Relaxed structures: Pd(001) on In2O3(110) (bixbyite structure)

The metal film is strained to fit the substrate, and the learned potential PET-MAD placed it. DFT then relaxed the substrate's upper half and the film's two nearest planes, with the rest of the film rigid.

The substrate's slab alone (32 In and 48 O atoms), relaxed in r2SCAN+rVV10:
80
Lattice="-2.9239 8.2699 0 -8.7716 0 0 0 0 31.7956" pbc="T T F"
O -2.297 0.1 5.5
O -5.029 2.054 5.559
O -9.108 2.392 5.707
O -2.67 5.756 5.714
In -7.103 1.827 5.794
In -10.227 4.133 5.922
In -7.319 8.248 5.914
O -6.766 6.178 6.046
O -9.488 8.102 6.023
In -4.64 6.4 6.093
In -1.639 1.166 7.237
O -9.19 5.175 7.426
O -6.83 2.932 7.524
O -2.481 3.176 7.482
In -10.438 6.943 7.495
In -4.596 2.817 7.577
O -4.889 4.915 7.729
O -3.724 7.526 7.733
O -3.763 0.78 7.808
In -7.096 5.075 7.827
O -9.633 8.266 9.02
O -0.692 1.842 9.082
In -10.03 3.982 9.168
O -6.516 6.555 9.336
In -7.315 2.078 9.428
O -2.23 5.849 9.417
In -4.37 6.202 9.388
In -4.593 0.147 9.639
O -5.168 2.296 9.661
O -7.938 4.162 9.713
In -10.425 7.364 10.9
O -2.061 3.374 11.035
O -4.986 4.893 11.02
O -3.862 7.481 11.066
In -1.264 1.314 11.177
In -7.112 5.449 11.177
O -3.351 0.905 11.279
O -7.818 1.244 11.336
O -8.345 7.261 11.34
In -4.188 2.961 11.419
O -8.082 4.238 12.645
In -4.191 6.061 12.721
O -10.743 6.225 12.682
O -5.414 1.909 12.915
In -4.379 0.001 12.972
In -1.461 4.125 12.992
O -6.278 6.359 13.011
O -0.935 2.024 13.232
In -7.494 2.2 13.238
O -3.612 4.016 13.294
In -7.519 5.303 14.493
O -3.33 1.015 14.608
O -3.884 7.039 14.588
O -8.353 7.38 14.648
In -10.433 6.954 14.708
In -4.576 2.824 14.766
O -7.808 0.797 14.923
O -6.688 3.379 14.934
O -9.631 4.886 14.935
In -1.243 0.892 14.988
O -3.714 4.145 16.221
O -6.505 6.028 16.187
In -7.09 8.144 16.315
O -9.409 2.448 16.478
O -5.148 1.718 16.621
In -7.274 2.081 16.639
In -4.378 6.211 16.571
O -11.019 6.461 16.749
O -2.056 0.005 16.906
In -1.641 4.295 16.88
In -4.598 3.344 18.05
In -1.234 1.372 18.214
O -6.707 3.369 18.191
In -7.084 5.436 18.195
O -7.791 7.514 18.23
O -8.035 0.693 18.341
In -9.831 7.216 18.275
O -9.208 5.19 18.39
O -2.602 2.869 18.511
O -4.944 5.438 18.485

The strained film alone (36 Pd atoms), relaxed in r2SCAN+rVV10:
36
Lattice="-2.9239 8.2699 0 -8.7716 0 0 0 0 31.7956" pbc="T T F"
Pd -5.002 0.496 20.887
Pd -2.403 1.415 20.887
Pd -8.576 2.334 20.887
Pd -5.977 3.253 20.887
Pd -3.378 4.172 20.887
Pd -9.55 5.091 20.887
Pd -6.951 6.01 20.887
Pd -4.352 6.929 20.887
Pd -10.525 7.848 20.887
Pd -0.617 0.495 22.718
Pd -6.789 1.414 22.718
Pd -4.19 2.333 22.718
Pd -1.591 3.252 22.718
Pd -7.764 4.171 22.718
Pd -5.165 5.09 22.718
Pd -2.566 6.008 22.718
Pd -8.738 6.927 22.718
Pd -6.139 7.846 22.718
Pd -5.002 0.495 24.558
Pd -2.403 1.414 24.558
Pd -8.576 2.333 24.558
Pd -5.977 3.251 24.558
Pd -3.378 4.17 24.558
Pd -9.551 5.089 24.558
Pd -6.952 6.008 24.558
Pd -4.353 6.927 24.558
Pd -10.525 7.846 24.558
Pd -0.617 0.495 26.504
Pd -6.789 1.414 26.504
Pd -4.19 2.333 26.504
Pd -1.591 3.251 26.504
Pd -7.764 4.17 26.504
Pd -5.165 5.089 26.504
Pd -2.566 6.008 26.504
Pd -8.738 6.927 26.504
Pd -6.139 7.846 26.504
